Relaxed structures from a DFT study of these cases:
- MoO2Cl2 adsorbed on a full inhibitor layer of butylphosphonic acid (bound by BuPO3H2 + OH* → PC4H10O3* + H2O; 4.7 per nm²) on amorphous Ta2O5 with 4.7 OH per nm²
- the reaction [C4H9O3P]H* + MoO2Cl2 → [C4H9O3P]MoO2Cl* + HCl at a full inhibitor layer of butylphosphonic acid (bound by BuPO3H2 + OH* → PC4H10O3* + H2O; 4.7 per nm²) on amorphous Ta2O5 with 4.7 OH per nm²
- MoO2Cl2 adsorbed on a full inhibitor layer of butylphosphonic acid (bound by BuPO3H2 + OH* → PC4H10O3* + H2O; 4.7 per nm²), less one molecule per cell, on amorphous Ta2O5 with 4.7 OH per nm²
- the reaction O-H* + MoO2Cl2 → O-MoO2Cl* + HCl at a full inhibitor layer of butylphosphonic acid (bound by BuPO3H2 + OH* → PC4H10O3* + H2O; 4.7 per nm²), less one molecule per cell, on amorphous Ta2O5 with 4.7 OH per nm²
- the reaction O-H* + MoO2Cl2 → O-MoOCl2(OH)* at a full inhibitor layer of butylphosphonic acid (bound by BuPO3H2 + OH* → PC4H10O3* + H2O; 4.7 per nm²), less one molecule per cell, on amorphous Ta2O5 with 4.7 OH per nm²

They can include metastable forms and reference structures, such as a clean host or a free molecule. Learned potentials proposed many of the starting structures, and made any amorphous part.

A slab (C24Cl2H66MoO80P6Ta24), relaxed in r2SCAN+rVV10 with the first 49 atoms held:
203
Lattice="11.1278 0 0 -0.443 11.4116 0 0 0 32.5" pbc="T T F"
H 3.724 9.519 6
H 2.882 7.387 6.176
O 2.842 9.295 6.318
O 2.924 6.495 6.567
H 0.595 9.244 6.573
H 1.854 0.684 7.546
O 0.745 9.534 7.479
H 6.773 5.905 7.679
O 9.882 7.999 7.74
O 7.698 6.181 7.752
O 4.599 10.291 7.785
O 2.536 0.328 8.125
O 4.84 5.154 8.054
Ta 2.679 9.712 8.248
Ta 3.183 6.081 8.387
O 7.596 0.341 8.471
O 9.711 10.951 8.577
H 5.228 4.593 8.747
O 1.61 5.16 8.701
O 10.525 2.332 8.774
O 10.202 5.142 8.752
Ta 9.133 6.652 8.841
O 3.209 7.957 8.753
Ta 5.841 0.005 9.033
O 1.934 2.64 8.963
Ta 10.502 9.309 9.037
O 4.866 1.625 9.154
Ta 9.224 1.087 9.33
Ta 0.371 3.85 9.551
O 7.918 2.576 9.663
O 1.227 9.525 9.707
Ta 3.028 1.444 9.814
O 8.508 8.423 9.819
O 3.427 10.754 9.916
O -0.254 7.551 10.129
O 3.652 5.793 10.381
O 8.093 5.995 10.474
O 5.946 4.169 10.618
O 5.814 10.594 10.649
Ta 7.89 4.029 10.814
O 9.86 3.814 10.904
O 9.649 0.663 11.041
O 5.704 8.032 10.97
O 10.435 9.963 11.014
O 1.763 1.004 11.234
O 3.557 2.826 11.165
O 1.224 3.877 11.188
Ta 7.494 7.897 11.373
O 2.809 8.551 11.393
Ta 0.795 8.453 11.539
Ta 4.304 4.597 11.566
Ta 4.339 9.559 11.598
Ta -0.247 11.383 12.256
O 1.324 6.807 12.458
O -0.068 1.994 12.552
O 8.025 3.661 12.623
O 10.105 7.984 12.588
O 7.619 9.341 12.6
Ta 1.984 2.62 12.697
O 3.744 11.014 12.695
O 0.895 9.892 12.806
O 7.754 6.708 12.941
Ta 10.032 3.5 13.041
O 2.879 4.603 12.978
O 5.411 5.323 12.952
O 10.472 5.348 13.17
O 4.854 8.732 13.275
O 9.502 11.138 13.49
O 1.642 0.8 13.717
O 3.586 2.206 13.656
O 0.864 3.699 13.916
Ta 1.418 5.675 13.936
Ta 9.673 6.969 14.063
Ta 3.479 0.369 14.326
Ta 6.645 5.729 14.302
Ta 8.23 10.021 14.312
O 2.921 6.825 14.615
O 9.346 3.106 14.717
O 0.181 6.955 14.918
Ta 4.089 8.21 14.896
O 8.517 5.581 15.011
O 3.176 9.833 14.999
O 5.819 7.12 15.145
O 8.711 8.374 15.055
O 5.175 0.9 15.159
O 6.66 10.535 15.153
O 6.549 4.169 15.401
O 9.232 10.879 15.91
O 7.611 1.903 16.017
O 1.461 5.008 16.043
Ta 8.255 3.784 16.222
O 2.828 0.676 16.273
Ta 6.463 0.517 16.447
O 10.153 4.33 16.762
O 4.385 8.114 16.938
H 8.905 8.518 17.004
H 2.917 5.53 17.094
P 0.404 4.836 17.152
O 7.64 5.421 17.442
O 1.938 7.903 17.372
P 8.928 10.612 17.378
O 4.394 10.965 17.384
H 6.024 7.758 17.456
H 1.891 9.426 17.531
P 3.386 0.032 17.554
H 1.095 2.709 17.646
H 0.833 6.928 17.636
O 9.274 9.109 17.686
O 7.465 10.944 17.681
O 3.441 5.928 17.835
H 0.349 0.046 17.906
O 0.191 6.187 17.894
P 3.308 7.519 17.87
O 6.858 7.762 17.974
O 1.986 10.305 18.009
O 6.177 1.565 18.152
O 8.205 3.058 18.163
C 1.051 3.612 18.268
C 10.523 0.045 18.441
H 10.2 1.084 18.534
H 2.084 3.864 18.516
P 7.375 6.4 18.562
H 9.574 7.249 18.839
H 3.947 1.944 18.853
C 3.25 1.112 18.965
H 2.237 1.517 18.953
P 7.119 2.395 19.043
H 10.315 3.192 19.281
C 0.238 3.361 19.538
H 3.831 5.09 19.466
C 8.827 6.807 19.487
C 3.693 8.006 19.533
H 4.02 9.048 19.473
O 6.32 5.913 19.578
H -0.266 9.865 19.649
H 8.77 0.871 19.832
O 6.239 3.372 19.804
H 9.221 5.833 19.779
H 4.565 7.423 19.85
C 10.22 10.738 19.796
H 0.604 2.426 19.958
H 9.25 10.343 20.11
H 6.26 11.016 20.067
C 3.492 0.367 20.286
C 7.91 1.36 20.27
H 1.747 8.572 20.274
H 4.028 11.297 20.262
H 10.842 5.276 20.381
H 2.062 6.857 20.39
H 8.359 8.688 20.418
H 2.314 10.976 20.394
C 2.526 7.84 20.513
H 1.01 0.665 20.556
C 0.34 4.422 20.627
Cl 3.742 4.675 20.701
H 1.355 4.807 20.662
C 8.549 7.658 20.726
C 0.087 0.206 20.904
C 6.954 0.323 20.854
H 8.273 2.041 21.048
H 10.521 1.027 21.1
H 6.028 0.819 21.152
H 7.634 7.332 21.218
H 4.145 2.116 21.317
Mo 6.5 4.811 21.298
H 2.433 1.832 21.438
O 8.178 4.757 21.433
H 10.513 8.226 21.422
C 3.406 1.328 21.464
H 6.129 9.093 21.632
C 9.687 7.584 21.742
H 10.08 6.565 21.753
H 8.09 10.646 21.833
H 10.109 3.413 21.988
C -0.026 3.865 21.996
C 3.004 8.001 21.954
H 3.929 7.432 22.086
H 3.268 9.05 22.125
H 0.683 10.106 22.056
C 7.078 10.995 22.061
O 5.992 6.124 22.242
C -0.079 10.875 22.199
H 0.693 3.103 22.309
C 6.205 9.811 22.453
H 10.153 10.387 22.58
H 5.193 10.132 22.697
C 3.62 0.693 22.829
Cl 5.972 3.163 22.848
H -0.036 4.647 22.758
H 1.721 6.49 22.823
H 7.621 0.283 22.898
H 1.06 8.119 22.929
H 0.721 0.148 22.969
H 4.671 0.448 22.986
C 1.983 7.54 22.982
H 2.595 11.19 22.951
C 9.239 7.927 23.156
H 8.804 8.925 23.218
H 6.596 9.275 23.317
H 8.474 7.219 23.486
H 3.334 1.381 23.626
H 10.069 7.881 23.863
H 2.378 7.635 23.995

A slab (C24ClH65MoO80P6Ta24), relaxed in r2SCAN+rVV10 with the first 49 atoms held:
201
Lattice="11.1278 0 0 -0.443 11.4116 0 0 0 32.5" pbc="T T F"
H 3.724 9.519 6
H 2.882 7.387 6.176
O 2.842 9.295 6.318
O 2.924 6.495 6.567
H 0.595 9.244 6.573
H 1.854 0.684 7.546
O 0.745 9.534 7.479
H 6.773 5.905 7.679
O 9.882 7.999 7.74
O 7.698 6.181 7.752
O 4.599 10.291 7.785
O 2.536 0.328 8.125
O 4.84 5.154 8.054
Ta 2.679 9.712 8.248
Ta 3.183 6.081 8.387
O 7.596 0.341 8.471
O 9.711 10.951 8.577
H 5.228 4.593 8.747
O 1.61 5.16 8.701
O 10.525 2.332 8.774
O 10.202 5.142 8.752
Ta 9.133 6.652 8.841
O 3.209 7.957 8.753
Ta 5.841 0.005 9.033
O 1.934 2.64 8.963
Ta 10.502 9.309 9.037
O 4.866 1.625 9.154
Ta 9.224 1.087 9.33
Ta 0.371 3.85 9.551
O 7.918 2.576 9.663
O 1.227 9.525 9.707
Ta 3.028 1.444 9.814
O 8.508 8.423 9.819
O 3.427 10.754 9.916
O -0.254 7.551 10.129
O 3.652 5.793 10.381
O 8.093 5.995 10.474
O 5.946 4.169 10.618
O 5.814 10.594 10.649
Ta 7.89 4.029 10.814
O 9.86 3.814 10.904
O 9.649 0.663 11.041
O 5.704 8.032 10.97
O 10.435 9.963 11.014
O 1.763 1.004 11.234
O 3.557 2.826 11.165
O 1.224 3.877 11.188
Ta 7.494 7.897 11.373
O 2.809 8.551 11.393
Ta 0.794 8.45 11.539
Ta 4.303 4.601 11.565
Ta 4.339 9.554 11.601
Ta -0.258 11.375 12.268
O 1.336 6.805 12.449
O -0.057 1.988 12.538
O 8.043 3.671 12.622
O 10.113 7.976 12.582
O 7.614 9.339 12.609
Ta 1.997 2.609 12.695
O 3.737 11.002 12.7
O 0.898 9.891 12.806
O 5.414 5.348 12.927
O 7.762 6.702 12.933
Ta 10.065 3.51 13
O 2.889 4.598 12.982
O 10.489 5.354 13.175
O 4.851 8.724 13.283
O 9.511 11.121 13.526
O 1.632 0.793 13.721
O 3.586 2.187 13.655
O 0.873 3.696 13.905
Ta 1.423 5.679 13.934
Ta 9.676 6.98 14.07
Ta 3.458 0.346 14.331
Ta 6.659 5.71 14.28
Ta 8.208 10.016 14.338
O 2.929 6.83 14.616
O 9.389 3.061 14.682
O 0.193 6.98 14.9
Ta 4.105 8.202 14.911
O 8.525 5.571 15.012
O 8.677 8.362 15.021
O 3.195 9.834 15.02
O 5.15 0.89 15.164
O 5.807 7.072 15.154
O 6.626 10.507 15.197
O 6.589 4.085 15.273
O 7.611 1.847 15.951
O 1.44 5.036 16.032
O 9.199 10.808 15.981
Ta 8.285 3.71 16.132
O 2.805 0.691 16.276
Ta 6.428 0.518 16.452
O 10.143 4.368 16.74
H 2.878 5.574 17.028
O 4.428 8.139 16.969
P 0.378 4.899 17.142
O 1.961 7.955 17.304
O 7.471 5.213 17.405
H 6.033 7.801 17.398
P 8.858 10.57 17.446
O 4.369 11.043 17.45
H 1.905 9.43 17.534
P 3.341 0.071 17.576
H 0.79 7.003 17.569
H 8.295 8.514 17.635
H 1.139 2.824 17.706
O 7.399 10.964 17.724
O 3.409 5.947 17.774
O 0.131 6.281 17.828
P 3.304 7.515 17.847
O 6.927 7.651 17.81
O 9.086 9.069 17.832
O 1.963 10.324 18.015
H -0.135 11.371 17.957
O 6.182 1.707 18.126
O 8.392 2.922 18.064
C 1.047 3.734 18.311
P 7.184 6.233 18.461
C 10.042 11.397 18.495
H 10.193 1.036 18.575
H 2.06 4.037 18.587
H 2.146 1.564 18.94
H 3.85 2.002 18.865
C 3.16 1.163 18.977
P 7.244 2.43 18.967
H 9.407 6.831 18.985
H 10.261 3.476 19.286
O 5.907 5.976 19.278
C 3.583 8.023 19.527
H 3.601 9.117 19.487
C 0.193 3.482 19.557
C 8.558 6.46 19.565
O 6.593 3.596 19.706
H -0.271 9.843 19.727
H 4.576 7.695 19.834
H 8.722 0.801 19.863
H 0.414 2.474 19.912
H 8.834 5.446 19.883
C 10.173 10.686 19.857
H 6.093 11.131 19.967
H 1.516 7.803 20.139
H 9.215 10.241 20.146
C 3.375 0.437 20.313
C 7.88 1.358 20.251
H 3.905 11.356 20.315
H 0.19 5.463 20.419
H 7.963 8.345 20.431
H 2.19 11.051 20.413
O 3.824 4.325 20.453
H 2.541 6.433 20.534
C 2.514 7.525 20.501
H 0.904 0.649 20.682
C 0.44 4.439 20.715
C 6.826 0.391 20.781
Mo 5.397 4.799 20.815
C 8.244 7.343 20.773
C 11.105 0.167 20.986
H 8.243 2.017 21.046
H 1.507 4.44 20.953
H 5.936 0.949 21.077
H 10.388 0.974 21.156
H 4.001 2.2 21.345
H 7.373 6.955 21.307
H 10.182 8.093 21.337
H 5.927 9.111 21.421
C 3.273 1.405 21.487
H 2.297 1.904 21.456
C 9.416 7.425 21.745
H 9.697 4.023 21.758
O 5.254 6.153 21.827
H 9.881 6.44 21.819
H 7.879 10.608 21.763
C 2.733 8.08 21.905
H 2.552 9.161 21.897
C 10.776 4.027 21.95
C 6.871 10.982 21.97
H 3.78 7.943 22.179
H 0.487 10.021 22.161
H -0.075 3.018 22.268
C 5.943 9.81 22.261
C -0.247 10.822 22.286
H 4.919 10.146 22.421
Cl 6.091 3.434 22.573
H 9.955 10.365 22.636
H 0.795 7.478 22.681
H 7.405 0.22 22.848
H -0.169 4.698 22.792
C 3.495 0.779 22.856
C 1.853 7.397 22.939
H 4.546 0.529 23.006
H 2.098 6.333 23.003
H 2.467 11.279 22.993
H 0.556 0.074 23.073
C 8.992 7.87 23.137
H 8.489 8.838 23.114
H 6.247 9.249 23.146
H 3.219 1.478 23.648
H 8.293 7.151 23.57
H 9.849 7.956 23.808
H 1.991 7.83 23.931

A slab (C20Cl2H57MoO78P5Ta24), relaxed in r2SCAN+rVV10 with the first 49 atoms held:
187
Lattice="11.1278 0 0 -0.443 11.4116 0 0 0 32.5" pbc="T T F"
H 3.724 9.519 6
H 2.882 7.387 6.176
O 2.842 9.295 6.318
O 2.924 6.495 6.567
H 0.595 9.244 6.573
H 1.854 0.684 7.546
O 0.745 9.534 7.479
H 6.773 5.905 7.679
O 9.882 7.999 7.74
O 7.698 6.181 7.752
O 4.599 10.291 7.785
O 2.536 0.328 8.125
O 4.84 5.154 8.054
Ta 2.679 9.712 8.248
Ta 3.183 6.081 8.387
O 7.596 0.341 8.471
O 9.711 10.951 8.577
H 5.228 4.593 8.747
O 1.61 5.16 8.701
O 10.525 2.332 8.774
O 10.202 5.142 8.752
Ta 9.133 6.652 8.841
O 3.209 7.957 8.753
Ta 5.841 0.005 9.033
O 1.934 2.64 8.963
Ta 10.502 9.309 9.037
O 4.866 1.625 9.154
Ta 9.224 1.087 9.33
Ta 0.371 3.85 9.551
O 7.918 2.576 9.663
O 1.227 9.525 9.707
Ta 3.028 1.444 9.814
O 8.508 8.423 9.819
O 3.427 10.754 9.916
O -0.254 7.551 10.129
O 3.652 5.793 10.381
O 8.093 5.995 10.474
O 5.946 4.169 10.618
O 5.814 10.594 10.649
Ta 7.89 4.029 10.814
O 9.86 3.814 10.904
O 9.649 0.663 11.041
O 5.704 8.032 10.97
O 10.435 9.963 11.014
O 1.763 1.004 11.234
O 3.557 2.826 11.165
O 1.224 3.877 11.188
Ta 7.494 7.897 11.373
O 2.809 8.551 11.393
Ta 0.802 8.452 11.534
Ta 4.318 4.607 11.579
Ta 4.327 9.563 11.583
Ta -0.272 11.355 12.303
O 1.326 6.808 12.414
O -0.07 1.977 12.537
O 8.05 3.763 12.619
O 10.131 7.983 12.579
O 7.611 9.401 12.557
O 3.668 11.022 12.641
Ta 1.99 2.595 12.685
O 0.948 9.905 12.779
Ta 10.123 3.575 12.935
O 2.893 4.633 12.968
O 5.456 5.291 12.975
O 7.774 6.781 12.99
O 4.85 8.77 13.25
O 10.508 5.405 13.267
O 1.625 0.787 13.742
O 3.528 2.235 13.689
O 9.684 11 13.715
O 0.865 3.702 13.869
Ta 1.473 5.698 13.912
O 7.754 0.646 14.049
H 8.392 1.382 14.028
Ta 9.715 7.112 14.144
Ta 8.043 10.11 14.244
Ta 3.455 0.327 14.289
Ta 6.684 5.745 14.337
O 9.297 2.943 14.516
O 2.962 6.954 14.508
O 5.246 0.914 14.788
O 0.255 7.066 14.941
Ta 4.171 8.25 14.918
O 8.853 8.599 15.044
O 3.237 9.901 15.038
O 8.582 5.68 15.096
O 5.816 7.114 15.202
O 6.384 10.037 15.223
O 6.736 4.258 15.473
Ta 6.666 0.524 15.851
O 1.666 5.052 15.879
Ta 8.579 3.747 16.119
H -0.125 11.245 16.061
O 3.14 0.763 16.334
O 8.267 11.282 16.32
O 7.32 2.172 16.44
O 10.383 4.617 16.476
O 9.771 2.176 16.927
P 0.631 5.015 17.002
H 0.433 7.116 16.961
O 4.073 8.197 16.987
C -0.322 11.334 17.135
O 5.414 0.176 17.344
P 9.653 0.693 17.263
H 0.638 9.448 17.422
H 0.856 0.632 17.524
O 4.68 5.872 17.544
H 6.787 8.127 17.463
P 3.871 0.268 17.583
H 5.952 3.163 17.622
H 3.294 9.491 17.588
O 0.53 6.446 17.662
H 10.029 9.375 17.672
H 1.322 2.962 17.821
C -0.208 9.987 17.861
O 8.17 4.292 17.995
P 4.668 7.327 18.128
O 2.925 10.287 18.05
H 4.914 5.147 18.162
C 1.146 3.93 18.304
C 6.337 7.896 18.434
O 5.858 3.56 18.512
O 9.113 0.5 18.7
H 3.807 2.34 18.736
H 2.108 4.298 18.677
H 6.899 7.044 18.827
H 6.309 10.021 18.876
C 3.595 1.301 18.995
H 10.317 3.404 19.035
H 8.573 1.298 19.091
H 2.527 1.237 19.229
P 7.33 3.672 19.152
C 0.119 3.814 19.434
O 3.803 7.458 19.361
C 6.406 9.077 19.419
C 0.029 10.133 19.362
H 0.862 10.827 19.515
H 1.275 8.388 19.573
H 8.55 9.217 19.554
O 7.817 2.362 19.66
H -0.099 4.811 19.823
H 10.284 10.588 19.834
H 10.703 8.071 19.882
H 5.501 1.004 19.96
C 0.371 8.808 20.016
H 5.564 9.027 20.113
C 4.443 0.847 20.191
H 0.715 1.899 20.21
O 4.139 4.996 20.197
H 6.584 5.677 20.187
C 7.698 9.077 20.226
H 3.864 11.184 20.357
C 7.271 4.876 20.465
H 8.281 5.303 20.472
C 0.614 2.93 20.571
O 1.681 6.165 20.625
H 7.825 8.091 20.691
H 1.612 3.257 20.88
H 7.543 11.139 20.882
Mo 3.307 6.233 21.032
H 0.546 8.921 21.088
H 4.153 2.681 21.277
C 7.694 10.146 21.309
C 4.085 1.603 21.464
H 9.798 2.619 21.473
H 3.039 1.406 21.724
C 10.796 2.957 21.763
H 5.893 3.905 21.801
C 6.899 4.328 21.843
H 8.638 10.158 21.858
H 6.89 9.962 22.026
H 7.58 3.512 22.102
Cl 4.06 8.159 22.141
H 10.712 3.973 22.157
H 8.808 6.406 22.322
H 6.04 1.385 22.371
C 4.991 1.207 22.621
H 0.023 2.315 22.57
H 6.293 6.244 22.626
H 4.883 0.144 22.853
C 6.949 5.415 22.916
Cl 3.234 5.149 23.064
C 8.35 5.942 23.2
H 4.756 1.775 23.522
H 9.01 5.138 23.53
H 6.521 5.007 23.835
H 8.328 6.7 23.984

A slab (C20Cl2H57MoO78P5Ta24), relaxed in r2SCAN+rVV10 with the first 49 atoms held:
187
Lattice="11.1278 0 0 -0.443 11.4116 0 0 0 32.5" pbc="T T F"
H 3.724 9.519 6
H 2.882 7.387 6.176
O 2.842 9.295 6.318
O 2.924 6.495 6.567
H 0.595 9.244 6.573
H 1.854 0.684 7.546
O 0.745 9.534 7.479
H 6.773 5.905 7.679
O 9.882 7.999 7.74
O 7.698 6.181 7.752
O 4.599 10.291 7.785
O 2.536 0.328 8.125
O 4.84 5.154 8.054
Ta 2.679 9.712 8.248
Ta 3.183 6.081 8.387
O 7.596 0.341 8.471
O 9.711 10.951 8.577
H 5.228 4.593 8.747
O 1.61 5.16 8.701
O 10.525 2.332 8.774
O 10.202 5.142 8.752
Ta 9.133 6.652 8.841
O 3.209 7.957 8.753
Ta 5.841 0.005 9.033
O 1.934 2.64 8.963
Ta 10.502 9.309 9.037
O 4.866 1.625 9.154
Ta 9.224 1.087 9.33
Ta 0.371 3.85 9.551
O 7.918 2.576 9.663
O 1.227 9.525 9.707
Ta 3.028 1.444 9.814
O 8.508 8.423 9.819
O 3.427 10.754 9.916
O -0.254 7.551 10.129
O 3.652 5.793 10.381
O 8.093 5.995 10.474
O 5.946 4.169 10.618
O 5.814 10.594 10.649
Ta 7.89 4.029 10.814
O 9.86 3.814 10.904
O 9.649 0.663 11.041
O 5.704 8.032 10.97
O 10.435 9.963 11.014
O 1.763 1.004 11.234
O 3.557 2.826 11.165
O 1.224 3.877 11.188
Ta 7.494 7.897 11.373
O 2.809 8.551 11.393
Ta 0.801 8.455 11.535
Ta 4.317 4.608 11.576
Ta 4.326 9.563 11.582
Ta -0.266 11.358 12.301
O 1.331 6.815 12.422
O -0.078 1.978 12.548
O 7.614 9.412 12.546
O 8.052 3.765 12.623
O 10.139 7.991 12.591
O 3.671 11.025 12.637
Ta 1.993 2.595 12.686
O 0.957 9.913 12.771
Ta 10.119 3.58 12.948
O 5.457 5.317 12.95
O 2.897 4.641 12.971
O 7.788 6.789 12.983
O 10.509 5.409 13.279
O 4.85 8.776 13.255
O 1.636 0.794 13.74
O 3.537 2.243 13.688
O 9.708 10.998 13.727
O 0.868 3.705 13.863
Ta 1.479 5.701 13.915
O 7.816 0.659 14.093
H 8.454 1.395 14.087
Ta 9.72 7.117 14.155
Ta 8.059 10.11 14.226
Ta 3.472 0.336 14.287
Ta 6.686 5.75 14.317
O 2.957 6.957 14.545
O 9.304 2.986 14.553
O 5.267 0.9 14.78
Ta 4.17 8.263 14.924
O 0.256 7.072 14.954
O 3.224 9.903 15.035
O 8.567 5.707 15.111
O 8.861 8.611 15.053
O 5.811 7.112 15.181
O 6.424 10.049 15.222
O 6.719 4.256 15.431
Ta 6.689 0.539 15.864
O 1.636 5.033 15.868
Ta 8.528 3.762 16.149
H -0.093 11.389 16.223
O 3.154 0.763 16.335
O 7.327 2.187 16.423
O 8.255 11.317 16.446
O 10.342 4.65 16.527
O 9.744 2.234 17.012
P 0.615 5.009 17.002
H 0.451 7.106 16.968
O 4.221 8.293 16.998
H 6.958 8.062 17.088
O 5.431 0.129 17.333
C -0.352 11.39 17.288
P 9.619 0.757 17.377
H 0.585 9.478 17.46
P 3.901 0.291 17.58
O 4.737 5.956 17.607
H 9.963 9.398 17.582
O 0.56 6.439 17.672
H 3.325 9.539 17.69
H 0.81 0.639 17.781
H 1.239 2.92 17.752
C -0.287 9.979 17.892
O 8.036 4.386 17.992
H 5.239 5.265 18.103
P 4.933 7.436 18.079
C 6.665 7.889 18.127
O 2.918 10.34 18.108
C 1.164 3.889 18.259
H 7.246 7.025 18.467
H 3.929 2.422 18.572
H 2.171 4.199 18.55
H 7.798 9.652 18.603
O 9.079 0.622 18.827
C 3.709 1.414 18.938
H 6.096 9.829 18.925
C 6.931 9.125 19.004
H 10.359 3.536 19.129
H 2.656 1.393 19.23
H 8.541 1.425 19.183
O 5.919 4.221 19.262
P 7.497 3.947 19.378
O 4.278 7.73 19.413
C -0.156 9.979 19.413
C 0.232 3.816 19.467
H 0.891 8.093 19.594
O 7.768 2.532 19.742
H 10.275 7.944 19.707
H 0.724 10.573 19.685
H 5.66 1.205 19.829
H 0.169 4.808 19.925
H 10.107 10.476 19.856
H 0.768 1.818 20.046
C -0.004 8.579 19.983
C 4.618 1.039 20.116
H 5.53 4.669 20.066
O 2.333 6.017 20.123
H 4.065 11.385 20.34
H 7.665 6.081 20.375
C 0.713 2.813 20.506
H 9.169 5.183 20.477
C 7.178 8.797 20.472
C 8.088 5.1 20.609
H 8.124 8.25 20.559
H 1.728 3.081 20.813
H 6.394 8.125 20.836
H 7.994 10.735 21.006
H 4.311 2.917 21.128
O 4.913 5.751 21.096
Mo 3.503 6.734 21.089
H 0.066 8.601 21.072
C 7.224 10.041 21.347
H 6.267 10.565 21.314
C 4.306 1.847 21.371
H 9.922 2.433 21.428
H 3.29 1.617 21.709
C 10.928 2.744 21.719
Cl 3.371 8.951 21.796
C 7.732 4.704 22.049
H 6.693 4.368 22.103
H 9.68 6.784 22.114
H 6.322 1.768 22.157
H 10.858 3.721 22.204
H 8.348 3.853 22.348
H 7.43 9.786 22.388
C 5.3 1.564 22.488
H 0.174 2.032 22.458
H 7.234 6.674 22.738
H 5.253 0.516 22.793
C 7.919 5.868 23.021
Cl 2.66 6.085 23.127
C 9.345 6.401 23.081
H 5.095 2.177 23.367
H 10.048 5.623 23.39
H 9.427 7.221 23.796
H 7.61 5.539 24.017

A slab (C20H57O76P5Ta24), relaxed in r2SCAN+rVV10 with the first 49 atoms held:
182
Lattice="11.1278 0 0 -0.443 11.4116 0 0 0 32.5" pbc="T T F"
H 3.724 9.519 6
H 2.882 7.387 6.176
O 2.842 9.295 6.318
O 2.924 6.495 6.567
H 0.595 9.244 6.573
H 1.854 0.684 7.546
O 0.745 9.534 7.479
H 6.773 5.905 7.679
O 9.882 7.999 7.74
O 7.698 6.181 7.752
O 4.599 10.291 7.785
O 2.536 0.328 8.125
O 4.84 5.154 8.054
Ta 2.679 9.712 8.248
Ta 3.183 6.081 8.387
O 7.596 0.341 8.471
O 9.711 10.951 8.577
H 5.228 4.593 8.747
O 1.61 5.16 8.701
O 10.525 2.332 8.774
O 10.202 5.142 8.752
Ta 9.133 6.652 8.841
O 3.209 7.957 8.753
Ta 5.841 0.005 9.033
O 1.934 2.64 8.963
Ta 10.502 9.309 9.037
O 4.866 1.625 9.154
Ta 9.224 1.087 9.33
Ta 0.371 3.85 9.551
O 7.918 2.576 9.663
O 1.227 9.525 9.707
Ta 3.028 1.444 9.814
O 8.508 8.423 9.819
O 3.427 10.754 9.916
O -0.254 7.551 10.129
O 3.652 5.793 10.381
O 8.093 5.995 10.474
O 5.946 4.169 10.618
O 5.814 10.594 10.649
Ta 7.89 4.029 10.814
O 9.86 3.814 10.904
O 9.649 0.663 11.041
O 5.704 8.032 10.97
O 10.435 9.963 11.014
O 1.763 1.004 11.234
O 3.557 2.826 11.165
O 1.224 3.877 11.188
Ta 7.494 7.897 11.373
O 2.809 8.551 11.393
Ta 0.802 8.456 11.534
Ta 4.318 4.613 11.576
Ta 4.323 9.566 11.587
Ta -0.263 11.361 12.303
O 1.329 6.808 12.425
O 7.586 9.425 12.533
O 11.041 1.983 12.563
O 8.06 3.752 12.625
O 10.142 8.002 12.587
O 3.656 11.036 12.641
Ta 1.997 2.592 12.69
O 0.959 9.914 12.77
O 5.461 5.363 12.924
Ta 10.116 3.587 12.967
O 2.907 4.639 12.977
O 7.829 6.782 12.958
O 10.506 5.417 13.31
O 4.821 8.81 13.259
O 1.638 0.797 13.738
O 3.54 2.241 13.704
O 9.708 10.998 13.726
O 0.881 3.711 13.86
Ta 1.488 5.704 13.92
O 7.888 0.689 14.206
H 8.527 1.426 14.201
Ta 9.738 7.142 14.163
Ta 8.046 10.117 14.201
Ta 3.481 0.335 14.296
Ta 6.699 5.801 14.282
O 9.328 3.051 14.608
O 2.974 6.927 14.551
O 5.269 0.87 14.81
O 0.278 7.113 14.946
Ta 4.164 8.256 14.941
O 5.9 7.264 15.043
O 8.876 8.649 15.043
O 8.555 5.77 15.134
O 3.234 9.89 15.062
O 6.47 10.091 15.263
O 6.727 4.272 15.354
Ta 6.696 0.573 15.93
O 1.556 5.042 15.895
Ta 8.483 3.832 16.18
H 0.257 0.143 16.384
O 3.121 0.704 16.358
O 7.275 2.254 16.423
O 8.598 0.001 16.723
O 10.27 4.76 16.65
H 0.496 7.218 16.907
H 7.022 8.077 16.907
O 5.024 5.799 16.955
O 4.248 8.127 17.016
O 9.657 2.345 17.128
P 0.565 5.119 17.05
O 5.411 0.169 17.383
H 5.199 4.98 17.447
C 0.018 0.112 17.453
P 3.872 0.231 17.599
P 9.544 0.887 17.578
O 0.571 6.584 17.646
H 0.545 9.622 17.566
H 3.413 9.448 17.699
H 9.922 9.511 17.667
H 0.745 0.762 17.948
H 1.223 3.084 17.927
P 5.087 7.1 17.872
C 6.746 7.801 17.925
O 7.837 4.452 17.99
C -0.34 10.092 18.005
O 2.966 10.238 18.098
H 7.448 7.021 18.239
C 1.113 4.076 18.38
H 7.668 9.645 18.52
H 3.813 2.335 18.639
H 2.108 4.415 18.689
H 5.939 9.659 18.711
C 6.826 9.031 18.85
C 3.584 1.319 18.975
O 9.087 0.844 19.064
H 2.517 1.285 19.217
H 10.257 3.83 19.162
O 5.603 4.277 19.195
O 4.59 6.763 19.237
H 8.389 1.562 19.312
P 7.17 4.009 19.326
H 5.265 5.2 19.412
C -0.227 10.041 19.527
C 0.131 4.031 19.551
O 7.377 2.575 19.668
H 10.235 7.987 19.73
H 0.856 8.167 19.71
H 0.641 10.64 19.831
H 5.496 1.023 19.908
H 0.102 5.013 20.037
H 10.025 10.516 19.974
H 0.528 1.987 20.065
C -0.069 8.626 20.063
C 4.442 0.943 20.186
H 7.417 6.138 20.293
C 6.989 8.716 20.331
H 7.935 8.18 20.477
H 3.809 11.311 20.46
C 0.49 2.959 20.571
C 7.739 5.136 20.589
H 8.831 5.133 20.564
H 6.185 8.045 20.648
H 7.784 10.654 20.901
H 1.495 3.151 20.961
H 4.284 2.888 21.074
H 6.043 10.505 21.099
H -0.057 8.62 21.155
C 6.988 9.968 21.197
H 9.619 2.634 21.331
C 4.184 1.843 21.388
H 3.152 1.713 21.731
C 10.613 2.882 21.71
H 6.138 4.563 21.924
C 7.204 4.802 21.986
H 6.184 1.688 22.189
H 10.546 3.838 22.237
H 9.304 6.713 22.243
H 7.123 9.722 22.252
H 10.892 2.119 22.438
H 7.701 3.9 22.354
C 5.154 1.55 22.524
H 6.816 6.816 22.628
H 5.052 0.519 22.871
C 7.396 5.954 22.974
C 8.849 6.363 23.173
H 4.982 2.208 23.378
H 9.446 5.526 23.542
H 6.965 5.659 23.935
H 8.932 7.175 23.898
